Relaxed structures: Pm-3m Cu3Au(111) on P-3m1 La2O2Se(0001)

4 cells of Cu3Au(111) on 7 of La2O2Se(0001), with [01-1] along [5-4-10]; the film is strained by +2.3% and +2.3% in the plane and −1.7% along its normal. The learned potential PET-MAD placed the film on the substrate, for up to three pairs of terminations. DFT then relaxed up to 6 Å on each side of the interface, with the rest of the substrate held and the rest of the film rigid, and the same atoms of each slab alone.

The strained slab of Pm-3m Cu3Au(111) alone (24 Au and 72 Cu atoms), relaxed in r2SCAN+rVV10:
96
Lattice="-2.037 10.5846 0 -8.148 -7.0564 0 0 0 24" pbc="T T F"
Au -7.615 -5.002 6.721
Au -3.541 -1.474 6.721
Au -8.633 0.291 6.721
Au -4.559 3.819 6.721
Cu -5.629 -3.177 6.811
Cu -8.044 -2.339 6.812
Cu -6.112 -0.663 6.806
Cu -1.556 0.351 6.811
Cu -3.973 1.188 6.811
Cu -6.647 2.115 6.811
Cu -2.039 2.862 6.807
Cu -9.064 2.952 6.811
Cu -7.13 4.628 6.807
Cu -2.575 5.645 6.812
Cu -4.991 6.481 6.811
Cu -3.057 8.157 6.806
Au -5.578 0.88 8.843
Au -1.504 4.408 8.841
Au -6.596 6.172 8.842
Au -2.522 9.7 8.842
Cu -7.109 -3.543 8.852
Cu -5.058 -1.765 8.855
Cu -7.622 -0.877 8.856
Cu -3.035 -0.014 8.852
Cu -8.128 1.75 8.852
Cu -0.984 1.763 8.856
Cu -3.548 2.651 8.856
Cu -6.077 3.527 8.855
Cu -8.64 4.415 8.855
Cu -4.054 5.278 8.852
Cu -2.002 7.056 8.856
Cu -4.566 7.944 8.855
Cu -6.094 -4.728 10.947
Cu -8.642 -3.846 10.946
Au -6.605 -2.085 10.946
Cu -2.02 -1.2 10.947
Cu -4.567 -0.318 10.947
Cu -7.113 0.564 10.947
Cu -9.66 1.446 10.947
Au -2.531 1.443 10.946
Au -7.623 3.207 10.946
Cu -3.038 4.092 10.947
Cu -5.586 4.974 10.947
Au -3.549 6.736 10.946
Cu -8.132 -6.494 10.951
Cu -4.058 -2.966 10.951
Cu -9.151 -1.202 10.951
Cu -5.077 2.327 10.951
Au -7.623 -5.025 13.047
Cu -5.588 -3.259 13.047
Cu -8.131 -2.381 13.045
Au -3.549 -1.497 13.047
Cu -6.097 -0.619 13.047
Au -8.642 0.267 13.047
Cu -1.514 0.27 13.047
Cu -4.057 1.148 13.045
Cu -6.607 2.034 13.047
Cu -9.15 2.912 13.045
Cu -2.023 2.91 13.047
Au -4.568 3.795 13.047
Cu -7.116 4.674 13.047
Cu -2.533 5.562 13.047
Cu -5.076 6.44 13.045
Cu -3.042 8.202 13.047
Cu -7.106 -3.537 15.141
Cu -5.097 -1.792 15.14
Cu -7.612 -0.921 15.141
Cu -3.032 -0.009 15.141
Au -5.585 0.857 15.141
Cu -1.023 1.736 15.14
Cu -8.124 1.756 15.141
Cu -3.538 2.607 15.141
Cu -6.115 3.5 15.14
Cu -8.63 4.371 15.141
Au -1.511 4.385 15.141
Cu -4.05 5.284 15.141
Au -6.604 6.149 15.141
Cu -2.041 7.029 15.14
Cu -4.556 7.899 15.141
Au -2.53 9.677 15.141
Cu -8.107 -6.418 17.182
Cu -6.177 -4.744 17.183
Cu -8.586 -3.912 17.182
Cu -4.033 -2.889 17.182
Cu -2.103 -1.215 17.183
Cu -9.126 -1.125 17.182
Cu -4.512 -0.383 17.182
Cu -7.196 0.549 17.183
Cu -9.604 1.381 17.182
Cu -5.052 2.403 17.182
Cu -3.122 4.077 17.183
Cu -5.53 4.909 17.182
Au -6.606 -2.081 17.29
Au -2.531 1.447 17.29
Au -7.624 3.211 17.29
Au -3.55 6.739 17.29
